Relaxed surfaces of TiSi (Pnma)

Miller indices refer to the conventional cell with roughly a = 6.5 Å, b = 3.6 Å, c = 5.0 Å. A slab's termination, or an adsorbate's site, needn't be the most stable one. Unless it was free, the lattice is the bulk crystal's, which may come from another functional.

A (210) slab with C added as an adsorbate (CSi12Ti12), relaxed in RPBE with the first 12 atoms held:
25
Lattice="5.0411 0 0 0 9.8622 0 0 0 20.3954" pbc="T T F"
Si 4.286 4.432 5.997
Si 3.276 9.363 5.997
Ti 3.133 2.028 6.383
Ti 4.428 6.959 6.383
Si 0.681 2.639 6.649
Si 1.84 7.57 6.649
Ti 0.663 0.033 6.812
Ti 1.857 4.964 6.812
Si 4.357 1.721 8.54
Si 3.204 6.653 8.54
Ti 4.417 4.314 8.715
Ti 3.145 9.245 8.715
Ti 1.904 2.284 9.175
Ti 0.629 7.214 9.175
Si 0.684 9.797 9.344
Si 1.844 4.866 9.36
Ti 4.267 1.508 11.099
Ti 3.222 6.507 11.086
Si 4.32 8.822 11.217
Si 3.277 3.931 11.334
Ti 1.862 9.516 11.524
Ti 0.704 4.661 11.591
Si 0.791 7.159 11.921
Si 1.606 2.172 11.994
C 4.899 3.006 12.267
